Relaxed surfaces of Eu4As2O (I4/mmm)

Miller indices refer to the conventional cell with roughly a = 4.8 Å, c = 16.1 Å. A slab's termination, or an adsorbate's site, needn't be the most stable one. Unless it was free, the lattice is the bulk crystal's, which may come from another functional.

A (103) slab with N added as an adsorbate (12 As, 24 Eu, 1 N and 6 O atoms, net moment 166.9 μB), relaxed in RPBE with the first 31 atoms held:
43
Lattice="9.6078 0 0 -2.402 10.849 0 0 0 26.2336" pbc="T T F"
Eu 0.069 1.79 6.476
Eu 4.803 4.669 7.186
Eu 0.076 5.197 7.178
Eu 7.027 0.212 7.994
As 7.401 3.265 7.992
As 2.281 3.187 8.076
O -0.019 0.256 8.199
Eu 0.125 10.83 8.167
O 4.803 0.143 8.562
As 4.796 7.183 8.795
As 0.002 7.555 8.804
Eu 7.093 9.075 9.64
Eu 2.51 8.967 9.796
Eu 0.013 1.968 10.143
Eu 4.759 1.916 10.221
Eu 7.178 5.435 10.298
Eu 2.449 5.374 10.38
As 7.216 0.042 11.326
As 2.379 0.059 11.417
O 7.203 7.687 11.81
O 2.405 7.629 11.923
Eu 0 7.658 11.867
Eu 4.804 7.658 11.867
As 0.023 4.408 12.316
As 4.793 4.426 12.407
Eu 2.43 9.881 13.436
Eu 7.159 9.943 13.353
Eu 7.251 2.552 13.513
Eu 2.389 2.499 13.59
Eu 7.098 6.35 13.938
Eu 2.515 6.241 14.094
As -0.014 7.769 14.889
As 4.848 8.233 14.913
O 7.173 4.326 15.169
As 0.112 1.4 15.276
O 2.387 4.24 15.52
Eu -0.132 4.598 15.547
Eu 4.911 4.152 15.752
As 4.589 1.167 15.854
Eu -0.224 10.125 16.57
Eu 5.211 10.753 16.726
N 0.311 0.638 17.126
Eu 1.957 2.534 17.285

A (103) slab with N added as an adsorbate (12 As, 24 Eu, 1 N and 6 O atoms, net moment 166.9 μB), relaxed in RPBE with the first 31 atoms held:
43
Lattice="9.6078 0 0 -2.402 10.849 0 0 0 26.2336" pbc="T T F"
Eu 0.069 1.79 6.476
Eu 4.803 4.669 7.186
Eu 0.076 5.197 7.178
Eu 7.027 0.212 7.994
As 7.401 3.265 7.992
As 2.281 3.187 8.076
O -0.019 0.256 8.199
Eu 0.125 10.83 8.167
O 4.803 0.143 8.562
As 4.796 7.183 8.795
As 0.002 7.555 8.804
Eu 7.093 9.075 9.64
Eu 2.51 8.967 9.796
Eu 0.013 1.968 10.143
Eu 4.759 1.916 10.221
Eu 7.178 5.435 10.298
Eu 2.449 5.374 10.38
As 7.216 0.042 11.326
As 2.379 0.059 11.417
O 7.203 7.687 11.81
O 2.405 7.629 11.923
Eu 0 7.658 11.867
Eu 4.804 7.658 11.867
As 0.023 4.408 12.316
As 4.793 4.426 12.407
Eu 2.43 9.881 13.436
Eu 7.159 9.943 13.353
Eu 7.251 2.552 13.513
Eu 2.389 2.499 13.59
Eu 7.098 6.35 13.938
Eu 2.515 6.241 14.094
As -0.002 7.9 14.929
As 4.824 8.156 14.898
O 7.167 4.334 15.175
As 5.013 1.134 15.415
O 2.394 4.333 15.539
Eu -0.174 4.562 15.54
As 0.178 1.335 15.624
Eu 4.915 4.055 15.842
Eu 0.241 10.495 16.492
Eu 5.048 10.541 16.61
N 3.872 1.864 16.822
Eu 2.079 2.977 17.413

A (103) slab (12 As, 24 Eu and 6 O atoms, net moment 167.9 μB), relaxed in RPBE with the first 31 atoms held:
42
Lattice="9.6078 0 0 -2.402 10.849 0 0 0 26.2336" pbc="T T F"
Eu 0.069 1.79 6.476
Eu 4.803 4.669 7.186
Eu 0.076 5.197 7.178
Eu 7.027 0.212 7.994
As 7.401 3.265 7.992
As 2.281 3.187 8.076
O -0.019 0.256 8.199
Eu 0.125 10.83 8.167
O 4.803 0.143 8.562
As 4.796 7.183 8.795
As 0.002 7.555 8.804
Eu 7.093 9.075 9.64
Eu 2.51 8.967 9.796
Eu 0.013 1.968 10.143
Eu 4.759 1.916 10.221
Eu 7.178 5.435 10.298
Eu 2.449 5.374 10.38
As 7.216 0.042 11.326
As 2.379 0.059 11.417
O 7.203 7.687 11.81
O 2.405 7.629 11.923
Eu 0 7.658 11.867
Eu 4.804 7.658 11.867
As 0.023 4.408 12.316
As 4.793 4.426 12.407
Eu 2.43 9.881 13.436
Eu 7.159 9.943 13.353
Eu 7.251 2.552 13.513
Eu 2.389 2.499 13.59
Eu 7.098 6.35 13.938
Eu 2.515 6.241 14.094
As -0.002 7.759 14.928
As 4.809 8.13 14.941
O 7.203 4.325 15.168
O 2.414 4.215 15.544
Eu -0.131 4.479 15.58
As 4.6 1.209 15.741
As 0.115 1.273 15.667
Eu 4.978 4.255 15.72
Eu 4.792 10.645 16.545
Eu -0.071 10.116 16.554
Eu 2.317 2.671 17.263
